Relaxed structures from a DFT study of an adlayer of CO on Si-terminated Mo5Si3(110)

They can include metastable forms and reference structures, such as a clean host or a free molecule. Learned potentials proposed many of the starting structures, and made any amorphous part.

A slab (CMo30OSi24), relaxed in rev-vdW-DF2 with the first 21 atoms held:
56
Lattice="10.0396 0 0 -0.743 10.012 0 0 0 22.5" pbc="T T F"
Si 9.141 0.834 6
Si 7.344 2.503 6
Si 5.547 4.172 6
Si 3.75 5.84 6
Si 1.953 7.509 6
Si 0.156 9.178 6
Mo 6.842 0.161 7.01
Mo 1.4 1.508 7.01
Mo 3.248 3.498 7.01
Mo 7.846 4.845 7.01
Mo -0.346 6.835 7.01
Mo 4.251 8.183 7.01
Si 4.121 0.834 7.129
Si 0.527 4.172 7.129
Si 6.973 7.509 7.129
Mo 8.93 2.409 8.058
Mo 5.758 2.597 8.058
Mo 5.335 5.746 8.058
Mo 2.164 5.935 8.058
Mo 1.741 9.083 8.058
Mo 8.61 9.272 8.058
Mo 5.006 0.02 9.425
Si 0.784 0.809 9.388
Si 7.477 0.828 9.38
Mo 3.244 1.657 9.424
Mo 1.405 3.353 9.426
Si 3.867 4.181 9.38
Si 7.221 4.172 9.373
Mo -0.354 5 9.422
Mo 7.864 6.691 9.422
Si 0.286 7.519 9.396
Si 3.6 7.517 9.388
Mo 6.09 8.324 9.425
Mo 8.956 2.423 10.729
Mo 5.741 2.577 10.732
Mo 5.348 5.773 10.73
Mo 2.143 5.905 10.761
Mo 1.758 9.102 10.798
Mo 8.579 9.25 10.763
Mo 6.831 0.149 11.733
Mo 1.416 1.597 11.719
Mo 3.239 3.489 11.733
Mo 7.813 4.81 11.717
Mo 4.34 8.206 11.72
Si 4.122 0.836 11.829
Si 0.504 4.191 11.828
Mo -0.357 6.821 11.824
Si 6.994 7.486 11.826
Si 9.134 0.86 12.768
Si 7.337 2.505 12.766
Si 5.55 4.164 12.768
Si 3.774 5.834 12.767
Si 2.081 7.525 12.775
Si 0.159 9.306 12.774
C 0.429 7.669 13.702
O -0.418 6.758 14.037

A slab (C4Mo30O4Si24), relaxed in rev-vdW-DF2 with the first 21 atoms held:
62
Lattice="10.0396 0 0 -0.743 10.012 0 0 0 22.5" pbc="T T F"
Si 9.141 0.834 6
Si 7.344 2.503 6
Si 5.547 4.172 6
Si 3.75 5.84 6
Si 1.953 7.509 6
Si 0.156 9.178 6
Mo 6.842 0.161 7.01
Mo 1.4 1.508 7.01
Mo 3.248 3.498 7.01
Mo 7.846 4.845 7.01
Mo -0.346 6.835 7.01
Mo 4.251 8.183 7.01
Si 4.121 0.834 7.129
Si 0.527 4.172 7.129
Si 6.973 7.509 7.129
Mo 8.93 2.409 8.058
Mo 5.758 2.597 8.058
Mo 5.335 5.746 8.058
Mo 2.164 5.935 8.058
Mo 1.741 9.083 8.058
Mo 8.61 9.272 8.058
Mo 5.015 0.012 9.428
Si 0.776 0.847 9.389
Si 7.466 0.822 9.389
Mo 3.228 1.657 9.428
Mo 1.408 3.34 9.438
Si 3.88 4.168 9.379
Si 7.237 4.18 9.397
Mo -0.366 4.997 9.443
Mo 7.865 6.683 9.443
Si 0.263 7.501 9.397
Si 3.62 7.513 9.379
Mo 6.092 8.341 9.438
Mo 8.898 2.4 10.75
Mo 5.783 2.589 10.726
Mo 5.365 5.749 10.734
Mo 2.135 5.932 10.734
Mo 1.717 9.092 10.726
Mo 8.642 9.281 10.75
Si 4.121 0.834 11.738
Mo 3.235 3.534 11.723
Mo 4.265 8.147 11.723
Si 0.471 4.185 11.77
Si 7.029 7.496 11.769
Mo 6.816 0.107 11.954
Mo 1.427 1.562 11.954
Mo 7.78 4.849 11.991
Mo -0.28 6.832 11.991
Si 3.75 5.84 12.746
Si 9.141 0.835 12.782
Si 7.326 2.472 12.805
Si 5.446 4.092 12.763
Si 2.054 7.589 12.763
Si 0.174 9.209 12.805
C 2.009 2.218 13.757
C 5.491 9.463 13.757
C 7.567 5.205 13.963
C -0.067 6.476 13.963
O 2.268 2.518 14.851
O 5.231 9.163 14.85
O 7.391 5.427 15.086
O 0.109 6.254 15.086

A slab (C4Mo30O4Si24), relaxed in rev-vdW-DF2 with the first 21 atoms held:
62
Lattice="10.0396 0 0 -0.743 10.012 0 0 0 22.5" pbc="T T F"
Si 9.141 0.834 6
Si 7.344 2.503 6
Si 5.547 4.172 6
Si 3.75 5.84 6
Si 1.953 7.509 6
Si 0.156 9.178 6
Mo 6.842 0.161 7.01
Mo 1.4 1.508 7.01
Mo 3.248 3.498 7.01
Mo 7.846 4.845 7.01
Mo -0.346 6.835 7.01
Mo 4.251 8.183 7.01
Si 4.121 0.834 7.129
Si 0.527 4.172 7.129
Si 6.973 7.509 7.129
Mo 8.93 2.409 8.058
Mo 5.758 2.597 8.058
Mo 5.335 5.746 8.058
Mo 2.164 5.935 8.058
Mo 1.741 9.083 8.058
Mo 8.61 9.272 8.058
Mo 5.008 0.01 9.437
Si 0.78 0.848 9.396
Si 7.456 0.83 9.39
Mo 3.225 1.655 9.443
Mo 1.417 3.341 9.438
Si 3.865 4.152 9.397
Si 7.224 4.157 9.388
Mo -0.362 4.989 9.441
Mo 7.863 6.682 9.428
Si 0.262 7.499 9.385
Si 3.632 7.5 9.38
Mo 6.089 8.341 9.426
Mo 5.342 5.742 10.724
Mo 2.156 5.922 10.729
Mo 1.715 9.085 10.729
Mo 8.621 9.288 10.728
Mo 8.946 2.365 10.757
Mo 5.738 2.595 10.751
Mo 7.837 4.811 11.746
Si 6.984 7.524 11.733
Mo 4.225 8.195 11.729
Si 4.089 0.872 11.766
Si 0.561 4.122 11.764
Mo 6.794 0.137 11.945
Mo -0.375 6.759 11.941
Mo 1.413 1.454 11.994
Mo 3.247 3.557 11.986
Si 3.795 5.935 12.741
Si 1.971 7.507 12.745
Si 9.108 0.794 12.816
Si 7.342 2.52 12.77
Si 5.599 4.191 12.786
Si 0.086 9.1 12.762
C 9.079 6.072 13.73
C 5.44 9.517 13.746
C 1.78 1.259 13.969
C 2.927 3.732 13.968
O 8.814 5.754 14.819
O 5.154 9.228 14.837
O 2.012 1.102 15.093
O 2.725 3.88 15.1

A slab (C5Mo30O5Si24), relaxed in rev-vdW-DF2 with the first 21 atoms held:
64
Lattice="10.0396 0 0 -0.743 10.012 0 0 0 22.5" pbc="T T F"
Si 9.141 0.834 6
Si 7.344 2.503 6
Si 5.547 4.172 6
Si 3.75 5.84 6
Si 1.953 7.509 6
Si 0.156 9.178 6
Mo 6.842 0.161 7.01
Mo 1.4 1.508 7.01
Mo 3.248 3.498 7.01
Mo 7.846 4.845 7.01
Mo -0.346 6.835 7.01
Mo 4.251 8.183 7.01
Si 4.121 0.834 7.129
Si 0.527 4.172 7.129
Si 6.973 7.509 7.129
Mo 8.93 2.409 8.058
Mo 5.758 2.597 8.058
Mo 5.335 5.746 8.058
Mo 2.164 5.935 8.058
Mo 1.741 9.083 8.058
Mo 8.61 9.272 8.058
Mo 5.01 0.005 9.444
Si 0.799 0.825 9.398
Si 7.465 0.808 9.39
Mo 3.229 1.659 9.444
Mo 1.414 3.334 9.438
Si 3.848 4.167 9.39
Si 7.22 4.172 9.369
Mo -0.356 5.003 9.435
Mo 7.867 6.689 9.435
Si 0.274 7.503 9.393
Si 3.614 7.533 9.398
Mo 6.071 8.332 9.438
Mo 8.952 2.386 10.715
Mo 5.755 2.593 10.717
Mo 5.311 5.767 10.715
Mo 2.183 5.929 10.74
Mo 8.602 9.29 10.74
Mo 1.717 9.057 10.777
Mo 7.857 4.857 11.701
Si 4.098 0.81 11.767
Si 0.572 4.156 11.758
Si 6.954 7.553 11.758
Mo -0.389 6.79 11.948
Mo 6.776 0.222 11.953
Mo 1.36 1.518 11.973
Mo 3.314 3.437 11.953
Mo 4.264 8.143 11.973
Si 7.413 2.593 12.728
Si 5.631 4.247 12.728
Si 9.093 0.778 12.789
Si 3.697 5.788 12.789
Si 1.929 7.468 12.82
Si 0.117 9.151 12.82
C 9.061 6.157 13.757
C 6.373 0.428 13.921
C 1.128 1.903 13.941
C 3.547 3.053 13.922
C 4.669 7.939 13.94
O 8.786 5.863 14.848
O 6.135 0.601 15.041
O 3.737 2.831 15.043
O 0.952 2.147 15.06
O 4.926 7.782 15.059

A slab (C5Mo30O5Si24), relaxed in rev-vdW-DF2 with the first 21 atoms held:
64
Lattice="10.0396 0 0 -0.743 10.012 0 0 0 22.5" pbc="T T F"
Si 9.141 0.834 6
Si 7.344 2.503 6
Si 5.547 4.172 6
Si 3.75 5.84 6
Si 1.953 7.509 6
Si 0.156 9.178 6
Mo 6.842 0.161 7.01
Mo 1.4 1.508 7.01
Mo 3.248 3.498 7.01
Mo 7.846 4.845 7.01
Mo -0.346 6.835 7.01
Mo 4.251 8.183 7.01
Si 4.121 0.834 7.129
Si 0.527 4.172 7.129
Si 6.973 7.509 7.129
Mo 8.93 2.409 8.058
Mo 5.758 2.597 8.058
Mo 5.335 5.746 8.058
Mo 2.164 5.935 8.058
Mo 1.741 9.083 8.058
Mo 8.61 9.272 8.058
Mo 5.015 0.013 9.43
Si 0.758 0.836 9.388
Si 7.484 0.814 9.387
Mo 3.225 1.654 9.416
Mo 1.403 3.34 9.424
Si 3.881 4.166 9.37
Si 7.237 4.17 9.394
Mo -0.367 4.996 9.449
Mo 7.862 6.682 9.437
Si 0.25 7.518 9.397
Si 3.614 7.515 9.376
Mo 6.091 8.334 9.431
Mo 5.778 2.583 10.731
Mo 5.355 5.74 10.738
Mo 2.135 5.923 10.732
Mo 1.739 9.069 10.725
Mo 8.867 2.419 10.76
Mo 8.631 9.287 10.828
Si 4.087 0.848 11.737
Mo 3.225 3.526 11.695
Mo 4.264 8.14 11.719
Si 0.486 4.149 11.771
Si 7.027 7.495 11.756
Mo 6.788 0.111 11.897
Mo 1.397 1.526 11.884
Mo -0.284 6.797 11.941
Mo 7.761 4.845 11.965
Si 7.295 2.467 12.838
Si 5.429 4.071 12.779
Si 3.744 5.822 12.754
Si 2.048 7.563 12.769
Si 9.119 0.856 12.873
Si 0.188 9.181 12.867
C 5.508 9.505 13.732
C 1.882 2.041 13.764
C 7.535 5.22 13.936
C -0.081 6.441 13.914
C 9.078 9.784 14.389
O 5.261 9.206 14.828
O 2.117 2.288 14.873
O 0.081 6.232 15.042
O 7.351 5.458 15.054
O 8.948 9.64 15.555

A slab (C5Mo30O5Si24), relaxed in rev-vdW-DF2 with the first 21 atoms held:
64
Lattice="10.0396 0 0 -0.743 10.012 0 0 0 22.5" pbc="T T F"
Si 9.141 0.834 6
Si 7.344 2.503 6
Si 5.547 4.172 6
Si 3.75 5.84 6
Si 1.953 7.509 6
Si 0.156 9.178 6
Mo 6.842 0.161 7.01
Mo 1.4 1.508 7.01
Mo 3.248 3.498 7.01
Mo 7.846 4.845 7.01
Mo -0.346 6.835 7.01
Mo 4.251 8.183 7.01
Si 4.121 0.834 7.129
Si 0.527 4.172 7.129
Si 6.973 7.509 7.129
Mo 8.93 2.409 8.058
Mo 5.758 2.597 8.058
Mo 5.335 5.746 8.058
Mo 2.164 5.935 8.058
Mo 1.741 9.083 8.058
Mo 8.61 9.272 8.058
Mo 5.004 0 9.448
Si 0.789 0.848 9.39
Si 7.451 0.82 9.392
Mo 3.231 1.664 9.445
Mo 1.423 3.344 9.439
Si 3.87 4.161 9.399
Si 7.197 4.184 9.379
Mo -0.362 4.998 9.437
Mo 7.864 6.686 9.44
Si 0.28 7.486 9.387
Si 3.627 7.522 9.401
Mo 6.076 8.338 9.437
Mo 8.94 2.399 10.71
Mo 5.766 2.582 10.747
Mo 5.296 5.784 10.747
Mo 2.193 5.924 10.741
Mo 1.705 9.074 10.741
Mo 8.616 9.278 10.709
Mo 7.859 4.827 11.718
Si 4.111 0.826 11.772
Si 0.577 4.155 11.757
Si 6.935 7.545 11.758
Mo 6.846 0.147 11.966
Mo 1.392 1.534 11.97
Mo 3.331 3.465 11.969
Mo -0.417 6.784 11.951
Mo 4.181 8.219 11.982
Si 9.139 0.825 12.71
Si 7.375 2.546 12.771
Si 5.641 4.259 12.753
Si 3.744 5.836 12.85
Si 1.883 7.43 12.755
Si 0.122 9.157 12.778
C 8.982 6.154 13.742
C 1.188 1.925 13.942
C 3.607 3.082 13.931
C 6.295 9.803 13.945
C 3.904 8.582 13.95
O 8.688 5.869 14.831
O 3.814 2.833 15.044
O 1.011 2.157 15.062
O 3.704 8.818 15.067
O 6.459 9.594 15.072

A slab (C6Mo30O6Si24), relaxed in rev-vdW-DF2 with the first 21 atoms held:
66
Lattice="10.0396 0 0 -0.743 10.012 0 0 0 22.5" pbc="T T F"
Si 9.141 0.834 6
Si 7.344 2.503 6
Si 5.547 4.172 6
Si 3.75 5.84 6
Si 1.953 7.509 6
Si 0.156 9.178 6
Mo 6.842 0.161 7.01
Mo 1.4 1.508 7.01
Mo 3.248 3.498 7.01
Mo 7.846 4.845 7.01
Mo -0.346 6.835 7.01
Mo 4.251 8.183 7.01
Si 4.121 0.834 7.129
Si 0.527 4.172 7.129
Si 6.973 7.509 7.129
Mo 8.93 2.409 8.058
Mo 5.758 2.597 8.058
Mo 5.335 5.746 8.058
Mo 2.164 5.935 8.058
Mo 1.741 9.083 8.058
Mo 8.61 9.272 8.058
Mo 5.011 0.007 9.447
Si 0.79 0.806 9.399
Si 7.488 0.798 9.389
Mo 3.224 1.651 9.443
Mo 1.412 3.331 9.426
Si 3.847 4.166 9.383
Si 7.222 4.167 9.366
Mo -0.354 5.003 9.43
Mo 7.862 6.687 9.426
Si 0.269 7.517 9.389
Si 3.615 7.526 9.394
Mo 6.074 8.333 9.435
Mo 8.923 2.409 10.719
Mo 5.746 2.592 10.722
Mo 5.305 5.758 10.72
Mo 2.182 5.929 10.753
Mo 1.759 9.018 10.776
Mo 8.621 9.28 10.813
Si 0.579 4.142 11.743
Mo 7.854 4.858 11.694
Si 6.956 7.55 11.74
Si 4.07 0.804 11.77
Mo 6.761 0.222 11.907
Mo 1.314 1.516 11.922
Mo 3.331 3.433 11.924
Mo -0.383 6.774 11.899
Mo 4.267 8.127 11.948
Si 7.386 2.593 12.741
Si 5.626 4.255 12.744
Si 3.685 5.777 12.816
Si 9.064 0.792 12.851
Si 1.928 7.438 12.855
Si 0.181 9.146 12.882
C 9.085 6.197 13.737
C 1.067 2.05 13.838
C 6.386 0.392 13.885
C 3.569 2.985 13.883
C 4.683 7.908 13.916
C 8.953 9.632 14.347
O 8.804 5.923 14.831
O 0.883 2.384 14.936
O 6.179 0.541 15.014
O 3.76 2.721 14.994
O 4.953 7.746 15.031
O 8.694 9.352 15.464

A slab (C6Mo30O6Si24), relaxed in rev-vdW-DF2 with the first 21 atoms held:
66
Lattice="10.0396 0 0 -0.743 10.012 0 0 0 22.5" pbc="T T F"
Si 9.141 0.834 6
Si 7.344 2.503 6
Si 5.547 4.172 6
Si 3.75 5.84 6
Si 1.953 7.509 6
Si 0.156 9.178 6
Mo 6.842 0.161 7.01
Mo 1.4 1.508 7.01
Mo 3.248 3.498 7.01
Mo 7.846 4.845 7.01
Mo -0.346 6.835 7.01
Mo 4.251 8.183 7.01
Si 4.121 0.834 7.129
Si 0.527 4.172 7.129
Si 6.973 7.509 7.129
Mo 8.93 2.409 8.058
Mo 5.758 2.597 8.058
Mo 5.335 5.746 8.058
Mo 2.164 5.935 8.058
Mo 1.741 9.083 8.058
Mo 8.61 9.272 8.058
Mo 5.002 0 9.443
Si 0.792 0.825 9.395
Si 7.465 0.808 9.383
Mo 3.23 1.661 9.447
Mo 1.416 3.337 9.436
Si 3.836 4.188 9.39
Si 7.216 4.172 9.366
Mo -0.358 4.998 9.428
Mo 7.867 6.691 9.428
Si 0.286 7.5 9.389
Si 3.598 7.522 9.398
Mo 6.069 8.33 9.425
Mo 8.945 2.379 10.721
Mo 5.754 2.585 10.722
Mo 5.336 5.739 10.718
Mo 2.17 5.946 10.812
Mo 1.676 9.095 10.774
Mo 8.602 9.292 10.755
Si 0.572 4.154 11.744
Mo 7.858 4.854 11.694
Si 6.942 7.559 11.739
Si 4.092 0.784 11.77
Mo 6.768 0.242 11.921
Mo 3.311 3.427 11.911
Mo -0.403 6.792 11.899
Mo 4.272 8.097 11.917
Mo 1.347 1.512 11.953
Si 7.424 2.589 12.746
Si 5.634 4.218 12.74
Si 9.08 0.768 12.82
Si 3.714 5.765 12.85
Si 1.923 7.535 12.88
Si 0.084 9.144 12.852
C 9.105 6.17 13.735
C 4.856 7.885 13.824
C 6.266 0.454 13.87
C 1.124 1.851 13.935
C 3.495 3.11 13.898
C 2.515 6.327 14.352
O 8.856 5.864 14.827
O 5.222 7.722 14.915
O 5.964 0.631 14.973
O 3.65 2.946 15.033
O 0.962 2.07 15.061
O 2.276 6.072 15.48

A slab (C6Mo30O6Si24), relaxed in rev-vdW-DF2 with the first 21 atoms held:
66
Lattice="10.0396 0 0 -0.743 10.012 0 0 0 22.5" pbc="T T F"
Si 9.141 0.834 6
Si 7.344 2.503 6
Si 5.547 4.172 6
Si 3.75 5.84 6
Si 1.953 7.509 6
Si 0.156 9.178 6
Mo 6.842 0.161 7.01
Mo 1.4 1.508 7.01
Mo 3.248 3.498 7.01
Mo 7.846 4.845 7.01
Mo -0.346 6.835 7.01
Mo 4.251 8.183 7.01
Si 4.121 0.834 7.129
Si 0.527 4.172 7.129
Si 6.973 7.509 7.129
Mo 8.93 2.409 8.058
Mo 5.758 2.597 8.058
Mo 5.335 5.746 8.058
Mo 2.164 5.935 8.058
Mo 1.741 9.083 8.058
Mo 8.61 9.272 8.058
Mo 5.008 0.006 9.446
Si 0.789 0.827 9.399
Si 7.455 0.822 9.395
Mo 3.23 1.657 9.446
Mo 1.414 3.332 9.444
Si 7.197 4.146 9.352
Si 3.862 4.157 9.395
Mo -0.363 4.993 9.418
Mo 7.857 6.681 9.417
Si 0.27 7.499 9.392
Si 3.618 7.523 9.399
Mo 6.07 8.332 9.443
Mo 8.956 2.369 10.726
Mo 5.294 5.769 10.725
Mo 2.164 5.927 10.741
Mo 8.602 9.272 10.742
Mo 5.761 2.6 10.793
Mo 1.713 9.052 10.786
Mo 7.852 4.852 11.637
Si 4.102 0.816 11.768
Si 0.536 4.154 11.76
Si 6.956 7.516 11.758
Mo 6.781 0.207 11.941
Mo 3.296 3.443 11.943
Mo -0.404 6.773 11.942
Mo 1.357 1.502 11.965
Mo 4.253 8.138 11.962
Si 9.094 0.732 12.788
Si 7.45 2.586 12.818
Si 5.62 4.283 12.817
Si 3.65 5.788 12.786
Si 1.915 7.469 12.835
Si 0.118 9.135 12.835
C 9.088 6.178 13.784
C 6.351 0.346 13.908
C 1.069 1.884 13.931
C 3.459 3.051 13.916
C 4.684 7.87 13.921
C 6.539 3.439 14.351
O 8.85 5.921 14.89
O 6.108 0.488 15.029
O 0.868 2.132 15.045
O 3.613 2.838 15.041
O 4.966 7.68 15.029
O 6.671 3.583 15.522

A slab (C6Mo30O6Si24), relaxed in rev-vdW-DF2 with the first 21 atoms held:
66
Lattice="10.0396 0 0 -0.743 10.012 0 0 0 22.5" pbc="T T F"
Si 9.141 0.834 6
Si 7.344 2.503 6
Si 5.547 4.172 6
Si 3.75 5.84 6
Si 1.953 7.509 6
Si 0.156 9.178 6
Mo 6.842 0.161 7.01
Mo 1.4 1.508 7.01
Mo 3.248 3.498 7.01
Mo 7.846 4.845 7.01
Mo -0.346 6.835 7.01
Mo 4.251 8.183 7.01
Si 4.121 0.834 7.129
Si 0.527 4.172 7.129
Si 6.973 7.509 7.129
Mo 8.93 2.409 8.058
Mo 5.758 2.597 8.058
Mo 5.335 5.746 8.058
Mo 2.164 5.935 8.058
Mo 1.741 9.083 8.058
Mo 8.61 9.272 8.058
Mo 5.018 0.02 9.423
Si 7.475 0.842 9.391
Si 0.75 0.863 9.399
Mo 3.221 1.66 9.443
Mo 1.416 3.347 9.442
Si 3.881 4.147 9.385
Si 7.251 4.15 9.398
Mo -0.361 4.997 9.442
Mo 7.863 6.672 9.443
Si 0.254 7.514 9.385
Si 3.627 7.51 9.361
Mo 6.094 8.343 9.423
Mo 5.732 2.644 10.749
Mo 5.36 5.731 10.719
Mo 2.168 5.939 10.727
Mo 1.724 9.107 10.718
Mo 8.658 9.249 10.749
Mo 8.907 2.385 10.843
Mo 4.272 8.205 11.671
Si 4.137 0.866 11.756
Si 0.501 4.144 11.762
Si 7.003 7.527 11.756
Mo 6.833 0.151 11.888
Mo 1.442 1.474 11.932
Mo 3.188 3.584 11.924
Mo 7.809 4.886 11.932
Mo -0.256 6.781 11.924
Si 3.84 5.954 12.748
Si 2.06 7.608 12.749
Si 5.5 4.151 12.809
Si 0.139 9.13 12.809
Si 9.142 0.785 12.884
Si 7.295 2.501 12.884
C 5.606 9.645 13.766
C 1.854 1.284 13.9
C 2.78 3.791 13.896
C 7.587 5.287 13.899
C -0.016 6.385 13.895
C 8.474 1.918 14.394
O 5.37 9.391 14.873
O 2.104 1.145 15.023
O 2.539 3.965 15.015
O 7.428 5.53 15.021
O 0.176 6.154 15.012
O 8.633 2.089 15.552

A slab (C8Mo30O8Si24), relaxed in rev-vdW-DF2 with the first 21 atoms held:
70
Lattice="10.0396 0 0 -0.743 10.012 0 0 0 22.5" pbc="T T F"
Si 9.141 0.834 6
Si 7.344 2.503 6
Si 5.547 4.172 6
Si 3.75 5.84 6
Si 1.953 7.509 6
Si 0.156 9.178 6
Mo 6.842 0.161 7.01
Mo 1.4 1.508 7.01
Mo 3.248 3.498 7.01
Mo 7.846 4.845 7.01
Mo -0.346 6.835 7.01
Mo 4.251 8.183 7.01
Si 4.121 0.834 7.129
Si 0.527 4.172 7.129
Si 6.973 7.509 7.129
Mo 8.93 2.409 8.058
Mo 5.758 2.597 8.058
Mo 5.335 5.746 8.058
Mo 2.164 5.935 8.058
Mo 1.741 9.083 8.058
Mo 8.61 9.272 8.058
Si 0.788 0.804 9.397
Si 7.48 0.797 9.377
Mo 3.22 1.658 9.443
Mo 1.405 3.337 9.428
Si 3.836 4.182 9.377
Si 7.232 4.185 9.377
Mo -0.361 5.008 9.432
Mo 7.872 6.686 9.432
Si 0.283 7.512 9.412
Si 3.596 7.519 9.397
Mo 6.075 8.322 9.429
Mo 4.267 10.008 9.444
Mo 8.884 2.417 10.714
Mo 5.753 2.593 10.697
Mo 5.349 5.7 10.717
Mo 2.176 5.938 10.817
Mo 1.724 9.065 10.781
Mo 8.611 9.283 10.816
Si 0.522 4.191 11.742
Si 6.993 7.503 11.743
Si 4.073 0.781 11.752
Mo 6.743 0.182 11.875
Mo 1.258 1.577 11.904
Mo 3.28 3.401 11.876
Mo 7.859 4.854 11.91
Mo 4.331 8.044 11.906
Mo -0.341 6.843 11.961
Si 7.305 2.506 12.736
Si 5.557 4.137 12.742
Si 9.03 0.809 12.842
Si 3.731 5.726 12.845
Si 1.989 7.526 12.882
Si 0.169 9.216 12.882
C 6.24 0.316 13.832
C 0.917 2.233 13.774
C 3.453 2.909 13.831
C 5.007 7.749 13.777
C 7.895 4.849 13.948
C -0.364 6.831 13.973
C 2.635 6.314 14.372
C 8.954 9.779 14.372
O 0.683 2.646 14.836
O 5.437 7.545 14.838
O 5.962 0.449 14.948
O 3.608 2.639 14.947
O 7.877 4.802 15.102
O -0.354 6.85 15.132
O 2.47 6.123 15.524
O 8.781 9.608 15.526

A slab (C8Mo30O8Si24), relaxed in rev-vdW-DF2 with the first 21 atoms held:
70
Lattice="10.0396 0 0 -0.743 10.012 0 0 0 22.5" pbc="T T F"
Si 9.141 0.834 6
Si 7.344 2.503 6
Si 5.547 4.172 6
Si 3.75 5.84 6
Si 1.953 7.509 6
Si 0.156 9.178 6
Mo 6.842 0.161 7.01
Mo 1.4 1.508 7.01
Mo 3.248 3.498 7.01
Mo 7.846 4.845 7.01
Mo -0.346 6.835 7.01
Mo 4.251 8.183 7.01
Si 4.121 0.834 7.129
Si 0.527 4.172 7.129
Si 6.973 7.509 7.129
Mo 8.93 2.409 8.058
Mo 5.758 2.597 8.058
Mo 5.335 5.746 8.058
Mo 2.164 5.935 8.058
Mo 1.741 9.083 8.058
Mo 8.61 9.272 8.058
Mo 5.01 0.006 9.427
Si 0.777 0.838 9.396
Si 7.483 0.827 9.387
Mo 3.226 1.667 9.445
Mo 1.411 3.342 9.443
Si 3.845 4.177 9.384
Si 7.249 4.165 9.385
Mo -0.357 5.002 9.443
Mo 7.867 6.675 9.444
Si 0.275 7.507 9.394
Si 3.611 7.516 9.386
Mo 6.084 8.338 9.427
Mo 5.745 2.626 10.704
Mo 5.348 5.717 10.703
Mo 1.705 9.092 10.747
Mo 8.646 9.263 10.748
Mo 8.931 2.392 10.809
Mo 2.162 5.951 10.805
Si 4.117 0.792 11.749
Si 6.976 7.553 11.747
Si 0.527 4.17 11.773
Mo 6.779 0.244 11.88
Mo 1.381 1.509 11.941
Mo 3.248 3.456 11.907
Mo 7.839 4.891 11.908
Mo -0.322 6.825 11.937
Mo 4.316 8.104 11.876
Si 5.543 4.167 12.716
Si 7.349 2.553 12.823
Si 3.748 5.794 12.819
Si 0.151 9.172 12.801
Si 9.102 0.758 12.875
Si 1.993 7.586 12.871
C 6.121 0.471 13.768
C 4.981 7.889 13.763
C 3.359 3.318 13.929
C 7.683 5.056 13.925
C 1.438 1.484 13.965
C -0.356 6.799 13.961
C 8.464 1.964 14.354
C 2.65 6.399 14.355
O 5.719 0.64 14.846
O 5.384 7.724 14.841
O 1.44 1.45 15.122
O 3.462 3.29 15.081
O 7.558 5.106 15.074
O -0.343 6.808 15.118
O 8.63 2.162 15.505
O 2.508 6.224 15.513

A slab (C8Mo30O8Si24), relaxed in rev-vdW-DF2 with the first 21 atoms held:
70
Lattice="10.0396 0 0 -0.743 10.012 0 0 0 22.5" pbc="T T F"
Si 9.141 0.834 6
Si 7.344 2.503 6
Si 5.547 4.172 6
Si 3.75 5.84 6
Si 1.953 7.509 6
Si 0.156 9.178 6
Mo 6.842 0.161 7.01
Mo 1.4 1.508 7.01
Mo 3.248 3.498 7.01
Mo 7.846 4.845 7.01
Mo -0.346 6.835 7.01
Mo 4.251 8.183 7.01
Si 4.121 0.834 7.129
Si 0.527 4.172 7.129
Si 6.973 7.509 7.129
Mo 8.93 2.409 8.058
Mo 5.758 2.597 8.058
Mo 5.335 5.746 8.058
Mo 2.164 5.935 8.058
Mo 1.741 9.083 8.058
Mo 8.61 9.272 8.058
Mo 5.007 0.007 9.405
Si 0.754 0.835 9.398
Si 7.464 0.831 9.39
Mo 3.223 1.656 9.428
Mo 1.409 3.339 9.447
Si 3.873 4.148 9.386
Si 7.223 4.151 9.399
Mo -0.369 4.989 9.447
Mo 7.858 6.674 9.428
Si 0.255 7.506 9.386
Si 3.602 7.483 9.356
Mo 6.082 8.331 9.406
Mo 5.323 5.721 10.715
Mo 1.717 9.069 10.715
Mo 8.898 2.374 10.768
Mo 5.764 2.585 10.818
Mo 2.156 5.926 10.8
Mo 8.597 9.277 10.818
Mo 4.256 8.187 11.648
Si 4.087 0.84 11.729
Si 6.981 7.474 11.73
Si 0.473 4.114 11.769
Mo 6.777 0.09 11.889
Mo 1.406 1.4 11.926
Mo 3.162 3.554 11.889
Mo 7.738 4.841 11.927
Mo -0.285 6.755 11.889
Si 5.454 4.092 12.844
Si 3.839 5.921 12.829
Si 2.026 7.603 12.828
Si 0.083 9.08 12.844
Si 9.103 0.827 12.893
Si 7.338 2.464 12.893
C 1.982 1.125 13.832
C 7.425 5.387 13.836
C 5.532 9.559 13.768
C 2.733 3.661 13.859
C -0.148 6.345 13.862
C 6.058 2.943 14.359
C 2.907 6.734 14.374
C 8.936 9.602 14.36
O 2.355 0.927 14.915
O 7.203 5.738 14.921
O 5.299 9.307 14.875
O 2.496 3.782 14.985
O -0.011 6.125 14.989
O 5.796 2.667 15.475
O 3.02 6.856 15.546
O 8.684 9.325 15.478
